Relaxed point defects in In7Te3As5 (Cc)

Each is one defect in a periodic cell, named by the atoms that it adds and removes. Nearby atoms may have rearranged, and its site needn't be the most stable one. Unless it was free, the lattice is the bulk crystal's, which may come from another functional.

One Te vacancy (As20In28Te11, charge +2), relaxed in r2SCAN+rVV10:
59
Lattice="5.013 -8.6667 7.0795 5.013 8.6667 7.0795 -4.9678 0 14.1287" pbc="T T T"
In 2.541 3.26 3.587
As 2.531 -5.402 6.233
As 2.507 3.238 6.211
As 2.495 -1.034 6.276
In 1.331 -3.26 7.117
In 5.018 -1.07 7.131
In 1.161 1.138 7.089
As 1.283 -3.215 9.747
As 1.27 1.072 9.727
As 5.079 3.16 9.676
Te 4.89 -5.711 9.802
As 5.02 -1.097 9.759
In 3.76 -3.251 10.624
In -0.044 -1.073 10.592
In 7.505 -1.138 10.605
In 3.743 1.047 10.611
In 0.04 3.214 10.64
In 7.502 3.301 10.706
In 3.527 4.937 10.724
Te 3.69 -7.723 13.028
As 0.038 -1.045 13.232
As 0.056 -5.383 13.262
As 3.774 -3.197 13.255
As 3.73 1.127 13.25
As 0.007 3.25 13.279
Te 7.835 -1.046 13.424
Te 3.626 5.727 13.377
In 2.6 -5.416 14.057
In 6.249 -3.284 14.113
In -1.143 -3.212 14.109
In 2.514 -1.054 14.115
In -1.303 1.071 14.061
In 6.189 1.152 14.126
In 2.461 3.227 14.225
Te 2.493 7.673 16.47
As -1.178 1.145 16.729
As -1.209 -3.26 16.769
As 6.207 -3.255 16.762
As 2.507 -1.072 16.756
As -1.203 5.395 16.797
Te 2.376 -5.677 16.87
Te 6.596 1.06 16.921
As 2.544 3.272 16.851
In 1.318 5.49 17.634
In 1.299 -3.217 17.69
In 4.951 -1.109 17.688
In 1.313 1.104 17.66
In 5.03 3.319 17.71
In -1.975 -1.036 17.866
Te 1.185 -7.733 20.089
As 1.28 -3.198 20.324
As 1.274 1.069 20.301
Te 5.334 -1.058 20.475
Te 1.148 5.695 20.48
In 0.124 -5.429 21.124
In 3.741 -3.287 21.238
In 3.735 1.179 21.186
In 0.027 3.214 21.155
Te 4.114 1.097 23.991

One Te vacancy (As20In28Te11, charge -2), relaxed in r2SCAN+rVV10:
59
Lattice="5.013 -8.6667 7.0795 5.013 8.6667 7.0795 -4.9678 0 14.1287" pbc="T T T"
In 1.92 -1.096 3.406
Te -1.274 0.909 6.023
As 2.528 -1.068 6.115
As 2.521 -5.379 6.176
As 2.52 3.21 6.232
In 1.325 -3.183 7.106
In 4.958 -1.105 7.096
In 1.268 1.024 7.121
In 4.991 3.124 7.186
As 5.006 -1.048 9.749
Te 4.907 -5.662 9.818
As 1.29 -3.238 9.755
As 1.298 1.051 9.77
As 4.931 3.39 9.786
As 1.469 5.387 9.816
In 4.205 6.149 10.121
In 3.768 -3.201 10.647
In 7.468 -1.181 10.635
In -0.015 -1.09 10.63
In 3.792 1.163 10.627
In 0.102 3.267 10.609
In 7.437 3.295 10.585
Te -3.787 0.9 13.111
Te 3.741 5.608 13.125
As 0.056 -5.412 13.262
As 3.805 -3.229 13.285
As 0.028 -1.073 13.283
As 3.75 1.072 13.276
As 0.049 3.216 13.273
Te 7.824 -1.095 13.46
In 2.601 -5.451 14.064
In 6.231 1.169 14.122
In 2.553 3.281 14.125
In -1.116 -3.261 14.246
In 2.51 -1.1 14.157
In -1.248 1.096 14.206
In 6.251 -3.345 14.281
Te 2.48 7.685 16.586
As 2.49 -1.091 16.797
As -1.289 0.95 16.839
As 2.527 3.236 16.794
As -1.188 5.373 16.823
Te 2.383 -5.645 16.883
As -1.3 -3.173 16.859
Te 6.564 1.038 16.933
In 4.978 -1.253 17.606
In 1.221 1.084 17.643
In 1.187 -3.215 17.694
In -2.357 3.18 17.714
In 4.997 3.302 17.704
In 1.349 5.441 17.652
As 1.295 -3.23 20.342
As 1.268 1.035 20.302
Te 5.33 -1.093 20.441
Te 1.175 5.585 20.499
In 0.085 -5.453 21.113
In 3.732 1.129 21.181
In 3.768 -3.336 21.253
Te 4.083 1.051 23.998

One As vacancy (As19In28Te12, charge -3), relaxed in r2SCAN+rVV10:
59
Lattice="5.013 -8.6667 7.0795 5.013 8.6667 7.0795 -4.9678 0 14.1287" pbc="T T T"
In 2.458 -1.196 3.548
In 2.567 3.218 3.66
As 2.514 -1.056 6.212
As 2.721 3.251 6.287
In 1.345 -3.275 7.09
In 5.011 -0.993 7.096
In 1.281 1.165 7.08
In 5.14 3.287 7.704
As 1.287 -3.216 9.745
As 1.332 1.065 9.74
Te 4.891 7.106 9.653
Te 4.9 -5.449 9.785
As 4.963 -0.752 9.752
As 1.407 5.337 9.765
In 6.926 3.25 10.294
In 7.458 -1.12 10.547
In 3.768 -2.981 10.636
In -0.027 -1.056 10.572
In 3.822 1.674 10.594
In 0.078 3.224 10.593
In 3.97 4.602 10.633
Te 3.782 -7.677 13.003
As 7.511 3.3 13.075
As 0.043 -1.028 13.237
As 3.761 1.068 13.237
As 0.024 -5.382 13.281
As 3.804 -3.194 13.271
As 0.035 3.218 13.271
Te 7.77 -1.066 13.378
Te 3.636 5.564 13.351
In 2.582 -5.429 14.024
In 2.513 -1.069 14.143
In 6.236 1.241 14.101
In 6.285 -3.385 14.2
In -1.158 -3.171 14.197
In -1.304 1.094 14.153
In 2.511 3.152 14.241
Te 2.486 7.718 16.494
As -1.238 -3.346 16.823
As 2.543 -1.103 16.777
As -1.259 1.021 16.807
As -1.206 5.382 16.8
Te 2.389 -5.638 16.862
Te 6.598 1.083 16.917
As 2.517 3.19 16.855
In 5.043 -1.213 17.604
In 1.358 5.461 17.592
In 1.222 -3.196 17.687
In 1.245 1.027 17.711
In 5.012 3.317 17.729
Te 1.168 -7.674 20.17
As 1.281 -3.166 20.335
As 1.207 1.186 20.322
Te 5.33 -1.076 20.427
Te 1.196 5.649 20.366
In -0.004 -5.363 21.088
In 3.752 -3.323 21.24
In 3.683 1.124 21.154
Te 4.045 1.116 23.96

One As vacancy (As19In28Te12, charge +1), relaxed in r2SCAN+rVV10:
59
Lattice="5.013 -8.6667 7.0795 5.013 8.6667 7.0795 -4.9678 0 14.1287" pbc="T T T"
In 2.43 -1.08 3.59
As 2.468 -1.265 6.227
As 2.493 3.187 6.255
In 1.484 -3.766 6.897
In 4.936 -1.045 7.098
In 1.166 0.962 7.079
In 4.991 3.232 7.131
Te 4.952 7.699 9.5
As 1.276 -3.302 9.591
As 4.983 -1.081 9.729
As 1.224 1.036 9.722
As 1.271 5.415 9.737
Te 4.855 -5.674 9.848
As 4.945 3.224 9.785
In -0.056 -1.152 10.523
In 3.695 -3.198 10.63
In 7.445 -1.157 10.612
In 3.698 1.059 10.609
In 0.081 3.24 10.629
In 3.793 5.471 10.581
In 7.385 3.308 10.753
Te 3.715 -7.656 12.909
As 0.04 -1.123 13.22
As 3.753 1.117 13.24
As 0.04 -5.369 13.287
As 3.788 -3.188 13.262
As 0.024 3.246 13.274
Te 7.777 -0.918 13.406
Te 3.786 5.62 13.411
In 6.253 1.489 14.001
In 2.601 -5.413 14.052
In -1.232 1.045 14.114
In 6.257 -3.263 14.174
In -1.194 -3.248 14.228
In 2.521 -1.063 14.152
In 2.492 3.231 14.161
Te 2.401 7.696 16.604
As 2.495 -1.066 16.788
As -1.221 1.036 16.78
Te 6.561 1.15 16.838
As 2.523 3.201 16.804
As -1.218 5.385 16.816
Te 2.41 -5.665 16.857
As -1.246 -3.257 16.902
In 4.979 -1.103 17.619
In 1.323 5.389 17.632
In 1.273 -3.23 17.669
In 1.247 1.088 17.691
In -2.385 3.202 17.743
In 4.986 3.337 17.726
Te 1.23 -7.668 20.056
As 1.381 -3.079 20.306
As 1.252 1.092 20.337
Te 1.132 5.681 20.446
Te 5.4 -0.991 20.451
In 3.721 1.189 21.218
In 0.634 -5.346 21.319
In 3.85 -3.244 21.252
Te 4.055 1.116 24.069

One As vacancy (As19In28Te12, charge -1), relaxed in r2SCAN+rVV10:
59
Lattice="5.013 -8.6667 7.0795 5.013 8.6667 7.0795 -4.9678 0 14.1287" pbc="T T T"
In 2.488 -1.063 3.529
As 2.534 -5.355 6.213
As 2.5 -1.045 6.198
As 2.466 3.218 6.23
In 1.12 1.083 7.049
In 5 -1.146 7.07
In 1.355 -3.217 7.182
In 4.762 2.906 7.547
Te 4.945 7.578 9.56
As 4.966 -1.048 9.706
As 1.236 1.062 9.696
Te 4.93 -5.619 9.786
As 1.288 -3.223 9.817
As 1.601 5.343 9.834
In 3.851 1.383 10.101
In -0.032 -1.076 10.644
In 7.429 -1.124 10.592
In 0.138 3.282 10.608
In 4.399 5.07 10.621
In 3.772 -3.191 10.684
In 6.993 3.609 10.687
As 3.772 1.181 12.925
Te 3.625 -7.681 12.991
As 0.008 -5.367 13.285
As 3.807 -3.182 13.321
As 0.016 -1.042 13.287
As 0.04 3.239 13.268
Te 3.675 5.626 13.347
Te 7.793 -1.052 13.397
In 2.558 -0.968 14.025
In 6.161 1.203 14.046
In 2.555 -5.399 14.073
In -1.292 1.111 14.14
In 2.533 3.176 14.142
In -1.204 -3.207 14.224
In 6.274 -3.316 14.284
Te 2.464 7.553 16.561
As 2.63 -1.043 16.722
As -1.194 -3.228 16.847
As -1.189 1.087 16.792
As 2.536 3.165 16.795
As -1.192 5.426 16.819
Te 2.437 -5.637 16.889
Te 6.581 1.094 16.857
In 1.311 -3.165 17.64
In 5.117 -1.219 17.649
In 1.288 1.04 17.7
In -2.37 3.253 17.732
In 4.995 3.297 17.727
In 1.323 5.331 17.728
Te 1.22 -7.755 20.084
As 1.324 -3.238 20.288
As 1.207 1.053 20.339
Te 5.32 -1.037 20.492
Te 1.064 5.369 20.581
In 0.109 -5.454 21.077
In 3.672 1.181 21.202
In 3.773 -3.307 21.254
Te 3.739 1.319 24.028

One As vacancy (As19In28Te12, charge -2, atomic moments summing to 0.6 μB), loosely relaxed in r2SCAN+rVV10:
59
Lattice="5.013 -8.6667 7.0795 5.013 8.6667 7.0795 -4.9678 0 14.1287" pbc="T T T"
In 2.443 -1.18 3.56
In 2.59 3.23 3.679
As 2.518 -1.052 6.217
As 2.74 3.24 6.336
In 1.338 -3.265 7.075
In 5.006 -1.03 7.125
In 1.266 1.153 7.078
In 5.225 3.229 7.67
As 1.299 -3.227 9.732
As 1.282 1.064 9.729
Te 4.877 7.138 9.656
Te 4.911 -5.467 9.782
As 4.945 -0.749 9.769
As 1.356 5.345 9.765
In 7.058 3.283 10.209
In 3.775 -2.999 10.639
In -0.024 -1.078 10.581
In 7.44 -1.113 10.559
In 3.749 1.69 10.55
In 0.049 3.222 10.603
In 3.896 4.667 10.64
Te 3.768 -7.677 13.004
As 7.475 3.303 13.015
As 0.042 -1.021 13.236
As 3.745 1.096 13.201
As 0.033 -5.383 13.277
As 3.811 -3.196 13.278
As 0.03 3.221 13.277
Te 7.782 -1.063 13.383
Te 3.626 5.579 13.365
In 2.586 -5.424 14.036
In 2.522 -1.057 14.125
In 6.219 1.234 14.062
In 6.294 -3.374 14.204
In -1.134 -3.173 14.195
In -1.308 1.1 14.155
In 2.501 3.163 14.246
Te 2.48 7.664 16.509
As -1.198 -3.289 16.817
As 2.533 -1.067 16.772
As -1.269 1.027 16.815
As -1.211 5.396 16.812
Te 2.37 -5.646 16.869
Te 6.604 1.092 16.879
As 2.521 3.186 16.865
In 5.031 -1.18 17.601
In 1.34 5.428 17.637
In 1.259 -3.186 17.693
In 1.225 1.052 17.719
In 5.021 3.312 17.725
Te 1.171 -7.712 20.159
As 1.281 -3.186 20.339
Te 5.341 -1.085 20.42
As 1.243 1.132 20.351
Te 1.192 5.639 20.433
In -0.013 -5.394 21.046
In 3.751 -3.326 21.249
In 3.725 1.119 21.171
Te 4.081 1.092 23.974

One In vacancy (As20In27Te12, charge -3), loosely relaxed in r2SCAN+rVV10:
59
Lattice="5.013 -8.6667 7.0795 5.013 8.6667 7.0795 -4.9678 0 14.1287" pbc="T T T"
In 2.457 -1.079 3.758
As 2.563 -5.357 6.214
As 2.535 3.215 6.233
As 2.933 -1.04 6.366
In 1.306 0.953 7.023
In 1.439 -3.095 7.066
As 4.962 -1.093 9.273
Te 5.017 7.65 9.519
As 1.31 -3.231 9.738
As 1.306 1.046 9.714
As 5.017 3.166 9.723
As 1.291 5.382 9.744
Te 4.899 -5.594 9.802
In 7.276 -1.162 10.504
In 3.834 0.925 10.535
In 3.85 5.386 10.532
In 3.835 -3.07 10.577
In -0.008 -1.091 10.601
In 7.485 3.323 10.649
In 0.114 3.191 10.654
Te 3.743 -7.691 13.049
As 3.784 -3.196 13.24
As 3.763 1.07 13.21
As 0.034 -5.409 13.284
Te 7.775 -1.068 13.334
As 0.041 -1.047 13.268
As 0.019 3.245 13.301
Te 3.688 5.621 13.354
In 2.599 -5.42 14.065
In 6.227 1.197 14.106
In 6.244 -3.333 14.177
In -1.132 -3.223 14.215
In 2.527 -1.071 14.173
In -1.282 1.087 14.184
In 2.51 3.191 14.173
Te 2.469 7.674 16.593
As 2.479 -1.08 16.809
As -1.199 1.035 16.831
As 2.532 3.167 16.818
Te 2.425 -5.615 16.888
As -1.19 -3.205 16.853
Te 6.566 1.072 16.923
In 1.318 5.396 17.586
In 4.951 -1.164 17.659
In -2.381 3.23 17.712
In 5.006 3.344 17.72
In 1.269 -3.21 17.882
In 1.258 1.07 17.85
Te 1.218 -7.629 20.13
Te 1.182 5.58 20.414
As 1.106 -2.861 20.478
Te 5.285 -1.07 20.461
As 1.074 0.742 20.452
In 0.198 -5.249 21.093
In 3.567 1.157 21.122
In 3.595 -3.311 21.182
In 0.098 3.064 21.184
As 3.79 -3.258 23.853
Te 4.033 1.054 23.955

One interstitial Te atom (As20In28Te13, charge -2), relaxed in r2SCAN+rVV10:
61
Lattice="5.013 -8.6667 7.0795 5.013 8.6667 7.0795 -4.9678 0 14.1287" pbc="T T T"
Te 0.13 -1.04 2.225
Te -0.995 0.884 5.454
As 2.585 -5.338 6.15
As 2.605 -1.047 6.167
As 2.51 3.289 6.231
In 1.236 1.077 7.01
In 1.379 -3.185 7.089
In 4.969 3.284 7.149
As 1.259 -3.245 9.727
As 4.945 -1.029 9.711
As 1.228 1.08 9.663
Te 4.896 -5.629 9.783
As 5.013 3.29 9.778
As 1.412 5.418 9.763
In 7.424 -1.175 10.538
In -0.006 3.271 10.535
In 3.739 -3.21 10.594
In 0.004 -1.077 10.621
In 3.714 1.148 10.561
In 3.914 5.567 10.613
As 3.947 -2.977 13.189
As 3.789 1.208 13.193
As 0.136 3.264 13.231
As 0.265 -5.495 13.292
As 0.094 -1.05 13.268
Te 7.936 -0.973 13.321
Te -3.827 0.898 13.422
Te 3.679 5.796 13.435
In 6.265 1.21 14.038
In -1.025 -3.333 14.083
In 2.594 -0.941 14.119
In 6.355 -3.172 14.196
In -1.146 1.132 14.162
In 2.581 3.325 14.153
In 2.177 -7.261 14.648
Te 3.158 -4.513 15.272
As -1.111 -3.261 16.735
As 2.516 -1.071 16.768
As -1.146 1.083 16.807
Te 6.578 1.077 16.841
As 2.587 3.164 16.772
As -1.184 5.375 16.781
Te 2.41 7.686 16.753
In 1.402 -3.375 17.545
In 5.003 -1.17 17.584
In -2.392 -1.106 17.643
In 1.373 5.298 17.623
In 1.32 1.078 17.683
In -2.386 3.229 17.722
In 5.014 3.294 17.774
Te 2.211 -6.065 17.885
As 1.344 -3.13 20.236
As 1.174 1.138 20.31
Te 5.248 -1.043 20.411
Te 1.236 5.641 20.407
In 0.155 -5.281 21.133
In 3.647 1.257 21.057
In 3.768 -3.355 21.219
In 0.088 -1.073 21.224
Te 4.02 1.04 23.888
In 2.557 3.325 24.717

One interstitial Te atom (As20In28Te13, charge -1, atomic moments summing to 0.6 μB), loosely relaxed in r2SCAN+rVV10:
61
Lattice="5.013 -8.6667 7.0795 5.013 8.6667 7.0795 -4.9678 0 14.1287" pbc="T T T"
Te 0.117 -1.014 2.262
Te -1.089 0.9 5.568
As 2.577 -5.334 6.157
As 2.577 -1.055 6.164
As 2.507 3.284 6.221
In 1.235 1.08 7.025
In 1.354 -3.193 7.094
In 4.966 3.281 7.146
As 1.248 -3.252 9.737
As 4.95 -1.046 9.687
As 1.238 1.075 9.67
Te 4.903 -5.613 9.783
As 5.002 3.3 9.776
As 1.415 5.422 9.774
In 3.726 1.14 10.55
In -0.001 3.269 10.518
In 3.727 -3.209 10.587
In 7.41 -1.19 10.561
In 0.005 -1.078 10.62
In 7.502 3.327 10.596
In 3.907 5.579 10.629
As 4.019 -2.862 13.168
As 3.811 1.221 13.185
As 0.122 3.25 13.221
As 0.219 -5.543 13.313
As 0.1 -1.06 13.268
Te 7.979 -0.969 13.327
Te -3.832 0.893 13.416
Te 3.658 5.81 13.447
In 6.283 1.199 14.045
In -0.996 -3.337 14.119
In 2.587 -0.892 14.141
In 2.581 3.327 14.141
In 6.406 -3.164 14.207
In -1.16 1.118 14.157
In 2.173 -7.091 14.73
Te 3.223 -4.401 15.187
As -1.115 -3.268 16.755
As 2.515 -1.075 16.784
As -1.141 1.081 16.798
Te 6.609 1.058 16.847
As 2.614 3.16 16.772
As -1.194 5.372 16.779
Te 2.412 7.686 16.755
In 1.406 -3.416 17.515
In 5.004 -1.164 17.591
In -2.391 -1.1 17.642
In 1.355 5.283 17.591
In 1.322 1.082 17.681
In -2.38 3.222 17.711
Te 2.214 -6.161 17.763
In 5.049 3.26 17.775
As 1.362 -3.162 20.211
As 1.143 1.121 20.303
Te 5.247 -1.042 20.422
Te 1.283 5.609 20.383
In 0.146 -5.296 21.121
In 3.596 1.21 21.071
In 3.776 -3.361 21.223
In 0.071 -1.102 21.188
Te 3.982 1.035 23.898

One interstitial As atom (As21In28Te12, charge +1), loosely relaxed in r2SCAN+rVV10:
61
Lattice="5.013 -8.6667 7.0795 5.013 8.6667 7.0795 -4.9678 0 14.1287" pbc="T T T"
Te -0.249 1.136 3.891
As 2.541 -5.346 6.172
As 2.521 -0.993 6.156
As 2.543 3.319 6.153
Te -1.431 0.908 6.618
In 1.365 -3.181 7.07
In 1.336 1.179 7.111
Te 5.192 7.483 9.092
Te -2.461 -0.862 9.433
As 5.226 -5.217 9.672
As 1.301 -3.166 9.701
As 5.003 -1.05 9.697
As 1.366 1.143 9.748
As 5.072 3.248 9.694
In 3.83 5.431 10.473
In 3.773 -3.226 10.577
In 0.047 -0.997 10.579
In 3.826 1.121 10.615
In 0.136 3.305 10.603
As 0.027 -5.314 13.209
As 3.816 -3.145 13.207
As 0.036 -0.995 13.222
As 3.729 1.134 13.234
As 0.038 3.312 13.234
Te 7.814 -0.985 13.319
Te 3.691 5.72 13.268
In 6.191 1.218 14.038
In 2.514 -5.219 14.111
In 6.277 -3.23 14.128
In 2.503 -1.035 14.112
In -1.255 1.159 14.089
In 2.506 3.285 14.125
In -1.138 -3.156 14.162
As 2.498 -1.029 16.749
As -1.175 1.167 16.734
As -1.138 -3.177 16.797
As 6.317 -3.19 16.755
Te 6.41 1.16 16.824
As 2.515 3.303 16.753
As -1.098 5.523 16.755
Te 2.432 -5.545 16.906
In 4.95 -1.103 17.605
In -2.382 -0.994 17.645
In 1.294 1.147 17.622
In -2.305 3.374 17.636
In 1.416 5.556 17.574
In 4.96 3.422 17.652
In 1.302 -3.141 17.761
Te 1.246 -7.658 20.04
As 1.289 1.114 20.263
As 1.265 -3.206 20.387
Te 5.327 -1.019 20.396
Te 1.173 5.709 20.41
In 3.752 1.216 21.144
In 0.079 -5.462 21.166
In 3.756 -3.246 21.214
In 0.036 -1.03 21.188
In 0.05 3.237 21.19
Te 4.138 1.151 23.943
In 2.52 -1.076 24.636
In 2.568 3.381 24.741

One interstitial As atom (As21In28Te12, charge +3), relaxed in r2SCAN+rVV10:
61
Lattice="5.013 -8.6667 7.0795 5.013 8.6667 7.0795 -4.9678 0 14.1287" pbc="T T T"
Te -0.029 -0.886 2.316
In 2.454 -1.081 3.497
Te -1.238 0.952 5.934
As 2.547 -1.071 6.148
As 2.583 -5.448 6.202
As 2.581 3.323 6.198
In 1.503 -3.275 7.131
In 5.01 -1.087 7.088
In 1.441 1.147 7.06
As -0.896 -1.017 7.694
As 4.989 -1.052 9.721
Te -2.58 -0.835 9.708
As 1.273 1.075 9.713
As 1.252 -3.217 9.756
As 5.014 3.266 9.77
Te 4.884 -5.649 9.86
In 3.791 5.537 10.307
In 3.751 -3.184 10.618
In 7.45 -1.134 10.592
In 3.759 1.105 10.61
In 0.099 3.241 10.638
In 7.49 3.336 10.654
In 0.117 -1.057 10.803
Te -3.774 0.906 12.996
As 3.772 -3.264 13.251
As 3.758 1.057 13.253
As -0.014 3.219 13.266
Te 3.769 5.438 13.261
As 0.06 -1.053 13.394
Te 7.831 -1.073 13.385
In 6.228 1.139 14.117
In 2.497 -5.375 14.168
In -1.141 -3.26 14.186
In 6.227 -3.274 14.165
In 2.564 -1.117 14.192
In -1.302 1.086 14.182
In 2.384 3.058 14.248
As 6.247 -3.251 16.797
As -1.206 -3.228 16.814
As 2.512 -1.07 16.822
As -1.216 1.08 16.812
As 2.571 3.178 16.837
Te 2.402 -5.652 16.94
Te 6.604 1.07 16.921
In 1.278 5.3 17.608
In 1.253 -3.193 17.732
In 4.973 -1.12 17.667
In 1.243 1.066 17.708
In -2.391 3.252 17.689
In 5.048 3.286 17.709
As 1.268 1.075 20.337
As 5.038 3.243 20.335
As 1.285 -3.239 20.362
Te 1.197 5.692 20.393
Te 5.353 -1.08 20.468
In 0.136 -5.484 21.137
In 3.755 -3.304 21.227
In 3.725 1.129 21.198
In 0.084 3.235 21.252
As 3.796 -3.248 23.85
Te 4.071 1.089 23.993

One interstitial As atom (As21In28Te12, charge -1), loosely relaxed in r2SCAN+rVV10:
61
Lattice="5.013 -8.6667 7.0795 5.013 8.6667 7.0795 -4.9678 0 14.1287" pbc="T T T"
In 2.547 3.263 3.636
In 2.328 -0.988 3.713
Te -0.702 0.068 4.691
As 2.518 -5.332 6.241
As 2.539 -0.979 6.347
As 2.445 3.242 6.275
As -1.49 0.835 7.098
In 1.32 -3.16 7.162
In 5.007 -1.105 7.181
In 1.093 1.148 7.211
In 4.934 3.135 7.182
Te 5.217 7.411 8.982
As 1.221 -3.179 9.802
As 5.024 -1.044 9.808
As 5.018 3.209 9.808
As 1.296 5.432 9.772
Te 4.86 -5.589 9.869
As 1.342 1.095 9.873
In 3.867 5.513 10.483
In 7.501 -1.139 10.61
In 3.712 -3.147 10.652
In -0.042 -1.012 10.695
In 3.797 1.087 10.74
In 0.106 3.256 10.726
In 7.5 3.364 10.676
As 0.031 -5.3 13.332
As 3.745 -3.185 13.285
As -0.024 -1.03 13.345
Te 3.658 5.623 13.313
Te 7.779 -1.033 13.421
As 3.752 1.022 13.354
As 0.06 3.247 13.364
In 2.622 -5.425 14.073
In 6.202 -3.269 14.217
In 2.457 -1.098 14.216
In -1.296 1.134 14.223
In 6.214 1.219 14.169
In 2.571 3.194 14.207
In -1.216 -3.188 14.298
Te 2.466 7.662 16.604
As 2.497 3.143 16.829
Te 2.426 -5.592 16.95
As -1.218 -3.131 16.938
As 2.513 -1.073 16.855
As -1.255 1.08 16.876
As -1.175 5.401 16.859
Te 6.549 1.169 16.969
In 5.003 -1.103 17.686
In 1.398 5.374 17.661
In 1.275 -3.204 17.779
In 1.227 1.051 17.754
In 4.926 3.366 17.77
Te 1.214 -7.668 20.143
As 1.329 -3.198 20.409
As 1.275 1.047 20.389
Te 1.117 5.557 20.434
Te 5.355 -1.027 20.496
In 0.093 -5.393 21.174
In 3.756 1.221 21.22
In 3.798 -3.288 21.307
Te 4.114 1.114 24.037

One interstitial As atom (As21In28Te12, charge -3), loosely relaxed in r2SCAN+rVV10:
61
Lattice="5.013 -8.6667 7.0795 5.013 8.6667 7.0795 -4.9678 0 14.1287" pbc="T T T"
In 2.384 -1.078 3.564
In 2.468 3.291 3.56
As 2.464 -1.04 6.213
As 2.459 3.205 6.224
In 1.322 -3.243 7.111
In 4.953 -1.096 7.085
In 4.94 3.19 7.108
In 1.166 1.089 7.178
Te -1.914 -0.146 8.823
Te 4.866 7.688 9.556
Te 4.817 -5.652 9.713
As 1.299 -3.297 9.732
As 5.017 -1.044 9.722
As 4.904 3.283 9.738
As 1.22 0.85 9.827
In 3.764 -3.193 10.575
In 3.71 1.121 10.569
In 0.073 3.096 10.596
In 7.384 3.349 10.564
In 3.651 5.439 10.551
In -0.319 -1.427 10.745
Te 3.854 -7.452 12.683
As 3.752 -3.185 13.227
As 3.74 1.095 13.216
As -0.049 3.227 13.246
As 7.503 3.285 13.214
Te 7.767 -1.093 13.367
As 0.02 -1.05 13.357
Te 3.603 5.602 13.386
In 2.538 -5.41 13.981
In 2.519 -1.043 14.145
In 6.206 1.163 14.083
In 6.204 -3.332 14.196
In -1.317 1.081 14.168
In 2.418 3.159 14.178
In -1.195 -3.215 14.266
As 0.899 7.369 16.647
Te 2.351 -5.657 16.808
As 6.138 -3.294 16.825
As 2.466 -1.025 16.768
As -1.321 1.076 16.816
As 2.469 3.164 16.794
As -1.221 -3.192 16.891
Te 6.548 0.993 16.883
As -1.006 5.282 16.904
In 4.967 3.233 17.635
In 1.314 -3.187 17.65
In 1.169 1.075 17.658
In 4.88 -1.154 17.813
In 2.351 5.616 17.869
Te 1.209 -7.72 20.035
As 1.274 -3.188 20.291
As 1.237 1.059 20.314
As 4.997 3.286 20.303
Te 1.136 5.593 20.497
Te 5.327 -1.144 20.627
In 0.085 -5.414 21.04
In 3.72 1.153 21.201
In 3.659 -3.374 21.388
Te 4.004 1.124 24.021
In 2.551 -1.305 24.65

One interstitial As atom (As21In28Te12, charge +2, atomic moments summing to 0.5 μB), relaxed in r2SCAN+rVV10:
61
Lattice="5.013 -8.6667 7.0795 5.013 8.6667 7.0795 -4.9678 0 14.1287" pbc="T T T"
Te -0.04 -0.894 2.361
In 2.46 -1.077 3.509
As 2.583 -5.413 6.217
As 2.54 -1.068 6.16
As 2.579 3.265 6.22
In 1.43 -3.242 7.12
In 5.008 -1.101 7.078
In 1.373 1.099 7.11
As -1.245 -0.994 7.653
As 1.248 -3.219 9.746
As 4.994 -1.058 9.713
As 1.306 1.096 9.749
As 5.047 3.236 9.732
Te 4.883 -5.653 9.875
Te -2.633 -0.746 9.954
In 3.814 5.48 10.296
In 3.742 -3.185 10.608
In 7.452 -1.141 10.596
In 3.785 1.108 10.622
In 0.104 -1.048 10.732
In 0.114 3.257 10.651
In 7.498 3.343 10.67
Te 3.791 -7.595 12.986
As 3.79 -3.241 13.239
Te 3.784 5.317 13.165
As 0.023 -5.412 13.263
As 3.788 1.024 13.26
As -0.003 3.211 13.277
As 0.093 -1.06 13.352
Te 7.844 -1.079 13.391
In 2.512 -5.342 14.141
In 6.247 -3.304 14.149
In 6.255 1.153 14.116
In -1.133 -3.235 14.181
In 2.579 -1.121 14.198
In -1.285 1.059 14.155
In 2.426 3.045 14.204
As 6.265 -3.25 16.78
As -1.197 -3.221 16.815
As 2.529 -1.062 16.825
As -1.213 1.076 16.793
As 2.566 3.208 16.807
As -1.215 5.405 16.79
Te 2.421 -5.622 16.918
Te 6.603 1.079 16.926
In 1.295 5.346 17.609
In 1.262 -3.179 17.737
In 4.995 -1.126 17.67
In 1.254 1.083 17.679
In -2.391 3.235 17.714
In 5.034 3.295 17.714
Te 1.234 -7.747 20.084
As 1.282 1.045 20.306
As 1.298 -3.247 20.367
Te 1.192 5.655 20.41
Te 5.361 -1.085 20.476
In 0.136 -5.485 21.161
In 3.766 -3.312 21.244
In 3.732 1.127 21.193
In 0.096 3.195 21.228
Te 4.068 1.091 23.994

One interstitial As atom (As21In28Te12, charge -2, atomic moments summing to 0.5 μB), loosely relaxed in r2SCAN+rVV10:
61
Lattice="5.013 -8.6667 7.0795 5.013 8.6667 7.0795 -4.9678 0 14.1287" pbc="T T T"
In 2.494 3.262 3.539
In 2.388 -1.092 3.562
As 2.47 -1.04 6.21
As 2.472 3.206 6.202
In 1.319 -3.232 7.111
In 4.953 -1.092 7.089
In 4.947 3.196 7.096
In 1.178 1.095 7.166
Te -1.95 -0.157 8.832
Te 4.866 7.711 9.578
Te 4.833 -5.659 9.726
As 1.304 -3.314 9.729
As 4.999 -1.048 9.723
As 4.918 3.262 9.731
As 1.212 0.85 9.82
In 3.766 -3.203 10.583
In 3.703 1.11 10.584
In 0.064 3.09 10.609
In 7.374 3.338 10.621
In 3.698 5.437 10.555
In -0.293 -1.446 10.743
Te 3.836 -7.484 12.716
As 3.756 -3.191 13.231
As 3.731 1.097 13.232
As -0.04 3.236 13.254
As 7.5 3.274 13.254
Te 7.777 -1.088 13.363
As 0.016 -1.044 13.356
Te 3.606 5.601 13.384
In 2.539 -5.411 13.989
In 2.51 -1.053 14.129
In 6.196 1.147 14.095
In 6.216 -3.334 14.168
In -1.31 1.092 14.17
In 2.421 3.165 14.197
In -1.189 -3.209 14.276
As 0.918 7.387 16.628
Te 2.346 -5.619 16.821
As 6.19 -3.339 16.804
As 2.446 -1.028 16.757
As -1.298 1.052 16.815
As 2.462 3.208 16.814
As -1.232 -3.223 16.899
Te 6.548 0.981 16.903
As -1.019 5.294 16.894
In 4.96 3.229 17.637
In 1.29 -3.177 17.684
In 4.887 -1.201 17.653
In 1.189 1.098 17.667
In 2.337 5.643 17.965
Te 1.211 -7.717 20.06
As 1.276 -3.193 20.315
As 1.236 1.063 20.316
As 5.002 3.305 20.302
Te 5.261 -1.112 20.433
Te 1.12 5.64 20.572
In 0.081 -5.415 21.055
In 3.721 1.169 21.17
In 3.68 -3.351 21.368
Te 3.98 1.12 23.994
In 2.522 -1.298 24.648
